Relaxed structures: Fm-3m Cu(100) on P-3m1 Hf2N2S(01-11)

8 cells of Cu(100) on 2 of Hf2N2S(01-11), with [001] along [2-1-10]; the film is strained by +0.0% and −0.5% in the plane and +0.4% along its normal. The learned potential PET-MAD placed the film on the substrate, for up to three pairs of terminations. DFT then relaxed up to 6 Å on each side of the interface, with the rest of the substrate held and the rest of the film rigid, and the same atoms of each slab alone.

The interface (56 Cu, 32 Hf, 32 N and 16 S atoms), relaxed in r2SCAN+rVV10:
136
Lattice="3.5708 0 0 0 14.2048 0 0 0 48" pbc="T T F"
N 3.565 5.532 7.35
N 1.78 12.635 7.35
S 0.005 2.263 7.978
Hf 1.78 4.668 8.024
S 1.79 9.365 7.978
Hf 3.566 11.771 8.024
Hf 1.778 0.225 8.368
Hf 3.564 7.328 8.368
N 1.779 6.498 9.101
N 3.565 13.6 9.101
N 1.787 3.997 10.042
N 0.001 11.1 10.042
Hf 0 3.123 10.768
Hf 1.786 10.225 10.768
S 1.784 0.996 10.957
S 3.569 8.099 10.957
Hf 1.786 5.913 11.083
Hf 0.001 13.015 11.083
N 0.001 5.053 11.76
N 1.786 12.155 11.76
N 0 2.631 12.864
N 1.785 9.734 12.864
Hf 1.785 1.782 13.598
Hf 0 8.884 13.598
S 1.785 6.732 13.703
S 0 13.835 13.703
Hf 0 4.58 13.807
Hf 1.785 11.683 13.807
N 1.785 3.731 14.541
N 0 10.833 14.541
N 1.785 1.285 15.648
N 0 8.387 15.648
Hf 0 0.436 16.382
Hf 1.785 7.538 16.382
S 0 5.386 16.486
S 1.785 12.488 16.486
Hf 1.785 3.234 16.591
Hf 0 10.336 16.591
N 0 2.384 17.325
N 1.785 9.487 17.325
N 1.785 7.041 18.432
N 0 14.143 18.432
Hf 0 6.191 19.166
Hf 1.785 13.294 19.166
S 1.785 4.039 19.27
S 0 11.142 19.27
Hf 0 1.887 19.375
Hf 1.785 8.99 19.375
N 1.785 1.038 20.109
N 0 8.14 20.109
N 0 5.694 21.216
N 1.785 12.797 21.216
Hf 1.785 4.845 21.95
Hf 0 11.947 21.95
S 0 2.693 22.054
S 1.785 9.795 22.054
Hf 1.785 0.541 22.158
Hf 0 7.643 22.158
N 1.785 6.794 22.893
N 0 13.896 22.893
N 1.78 4.345 23.994
N 0.003 11.447 23.995
Hf 3.558 3.494 24.713
Hf 1.796 10.596 24.714
S 1.754 1.332 24.856
Hf 1.787 6.293 24.943
S 0.029 8.435 24.856
Hf 3.567 13.396 24.943
N 0.004 5.448 25.667
N 1.779 12.551 25.669
N 3.502 2.969 26.75
N 1.848 10.071 26.752
Hf 1.705 2.153 27.527
Hf 0.074 9.254 27.529
Hf 3.497 4.882 27.693
Hf 1.853 11.984 27.694
S 3.5 0.029 27.768
S 1.852 7.129 27.761
N 1.72 4.057 28.471
N 0.058 11.159 28.472
Cu 2.717 6.704 30.037
Cu 2.619 13.802 30.041
Cu 0.83 1.323 30.11
Cu 2.616 3.072 30.076
Cu 0.934 8.428 30.115
Cu 2.72 10.174 30.076
Cu 0.941 4.907 30.192
Cu 0.826 12.007 30.191
Cu 2.64 1.337 31.86
Cu 0.855 3.091 31.893
Cu 2.708 4.902 31.879
Cu 0.894 6.663 31.88
Cu 2.695 8.439 31.862
Cu 0.909 10.195 31.895
Cu 2.628 12.003 31.88
Cu 0.87 13.765 31.88
Cu 0.87 1.327 33.664
Cu 2.655 3.108 33.654
Cu 0.899 4.882 33.662
Cu 2.672 6.668 33.663
Cu 0.893 8.429 33.664
Cu 2.679 10.21 33.654
Cu 0.865 11.986 33.663
Cu 2.662 13.771 33.663
Cu 2.667 1.333 35.434
Cu 0.882 3.108 35.434
Cu 2.667 4.884 35.434
Cu 0.882 6.66 35.434
Cu 2.667 8.435 35.434
Cu 0.882 10.211 35.434
Cu 2.667 11.986 35.434
Cu 0.882 13.762 35.434
Cu 0.882 1.334 37.193
Cu 2.667 3.109 37.193
Cu 0.882 4.885 37.193
Cu 2.667 6.661 37.193
Cu 0.882 8.436 37.193
Cu 2.667 10.212 37.193
Cu 0.882 11.987 37.193
Cu 2.667 13.763 37.193
Cu 2.665 1.332 38.976
Cu 0.879 3.108 38.976
Cu 2.665 4.883 38.976
Cu 0.879 6.659 38.976
Cu 2.665 8.435 38.976
Cu 0.879 10.21 38.976
Cu 2.665 11.986 38.976
Cu 0.879 13.761 38.976
Cu 0.879 1.332 40.7
Cu 2.664 3.107 40.7
Cu 0.879 4.883 40.7
Cu 2.664 6.658 40.7
Cu 0.879 8.434 40.7
Cu 2.664 10.21 40.7
Cu 0.879 11.985 40.7
Cu 2.664 13.761 40.7

The slab of P-3m1 Hf2N2S(01-11) alone (32 Hf, 32 N and 16 S atoms), relaxed in r2SCAN+rVV10:
80
Lattice="3.5708 0 0 0 14.2048 0 0 0 34.56" pbc="T T F"
N 3.565 5.532 6.75
N 1.78 12.635 6.75
S 0.005 2.263 7.378
Hf 1.78 4.668 7.424
S 1.79 9.365 7.378
Hf 3.566 11.771 7.424
Hf 1.778 0.225 7.767
Hf 3.564 7.328 7.767
N 1.779 6.498 8.5
N 3.565 13.6 8.5
N 1.787 3.997 9.441
N 0.001 11.1 9.441
Hf 0 3.123 10.168
Hf 1.786 10.225 10.168
S 1.784 0.996 10.356
S 3.569 8.099 10.356
Hf 1.786 5.913 10.483
Hf 0.001 13.015 10.483
N 0.001 5.053 11.159
N 1.786 12.155 11.159
N 0 2.631 12.264
N 1.785 9.734 12.264
Hf 1.785 1.782 12.998
Hf 0 8.884 12.998
S 1.785 6.732 13.102
S 0 13.835 13.102
Hf 0 4.58 13.206
Hf 1.785 11.683 13.206
N 1.785 3.731 13.94
N 0 10.833 13.94
N 1.785 1.285 15.047
N 0 8.387 15.047
Hf 0 0.436 15.782
Hf 1.785 7.538 15.782
S 0 5.386 15.886
S 1.785 12.488 15.886
Hf 1.785 3.234 15.99
Hf 0 10.336 15.99
N 0 2.384 16.724
N 1.785 9.487 16.724
N 1.785 7.041 17.831
N 0 14.143 17.831
Hf 0 6.191 18.566
Hf 1.785 13.294 18.566
S 1.785 4.039 18.67
S 0 11.142 18.67
Hf 0 1.887 18.774
Hf 1.785 8.99 18.774
N 1.785 1.038 19.508
N 0 8.14 19.508
N 0 5.694 20.615
N 1.785 12.797 20.615
Hf 1.785 4.845 21.349
Hf 0 11.947 21.349
S 0 2.693 21.454
S 1.785 9.795 21.454
Hf 1.785 0.541 21.558
Hf 0 7.643 21.558
N 1.785 6.794 22.292
N 0 13.896 22.292
N 1.785 4.367 23.396
N 0 11.469 23.396
Hf 0 3.512 24.081
Hf 1.786 10.615 24.081
S 1.786 1.327 24.202
S 0 8.429 24.202
Hf 1.785 6.298 24.381
Hf 0 13.4 24.381
N 0 5.44 25.119
N 1.785 12.543 25.119
N 0 2.928 26.067
N 1.785 10.03 26.067
Hf 1.786 2.097 26.8
Hf 0 9.199 26.8
Hf 0 4.749 27.134
Hf 1.785 11.852 27.134
S 0 0.076 27.221
S 1.785 7.178 27.221
N 1.786 3.899 27.805
N 0 11.001 27.805

The strained slab of Fm-3m Cu(100) alone (56 Cu atoms), relaxed in r2SCAN+rVV10:
56
Lattice="3.5708 0 0 0 14.2048 0 0 0 24" pbc="T T F"
Cu 0.876 1.308 6.734
Cu 2.662 3.083 6.733
Cu 0.876 4.863 6.731
Cu 2.66 6.638 6.734
Cu 0.874 8.414 6.736
Cu 2.659 10.187 6.737
Cu 0.874 11.962 6.736
Cu 2.661 13.738 6.737
Cu 2.661 1.31 8.462
Cu 0.877 3.086 8.459
Cu 2.662 4.862 8.457
Cu 0.876 6.637 8.462
Cu 2.663 8.411 8.464
Cu 0.875 10.188 8.464
Cu 2.66 11.963 8.464
Cu 0.875 13.739 8.464
Cu 0.878 1.312 10.243
Cu 2.664 3.087 10.243
Cu 0.876 4.86 10.242
Cu 2.662 6.635 10.244
Cu 0.877 8.411 10.245
Cu 2.662 10.186 10.245
Cu 0.876 11.963 10.246
Cu 2.662 13.74 10.245
Cu 2.664 1.308 12.003
Cu 0.879 3.084 12.003
Cu 2.664 4.86 12.003
Cu 0.879 6.635 12.003
Cu 2.664 8.411 12.003
Cu 0.879 10.187 12.003
Cu 2.664 11.962 12.003
Cu 0.879 13.738 12.003
Cu 0.879 1.31 13.763
Cu 2.664 3.085 13.763
Cu 0.879 4.861 13.763
Cu 2.664 6.636 13.763
Cu 0.879 8.412 13.763
Cu 2.664 10.188 13.763
Cu 0.879 11.963 13.763
Cu 2.664 13.739 13.763
Cu 2.662 1.308 15.546
Cu 0.876 3.084 15.546
Cu 2.662 4.859 15.546
Cu 0.876 6.635 15.546
Cu 2.662 8.41 15.546
Cu 0.876 10.186 15.546
Cu 2.662 11.961 15.546
Cu 0.876 13.737 15.546
Cu 0.876 1.307 17.269
Cu 2.662 3.083 17.269
Cu 0.876 4.858 17.269
Cu 2.662 6.634 17.269
Cu 0.876 8.41 17.269
Cu 2.662 10.185 17.269
Cu 0.876 11.961 17.269
Cu 2.662 13.736 17.269
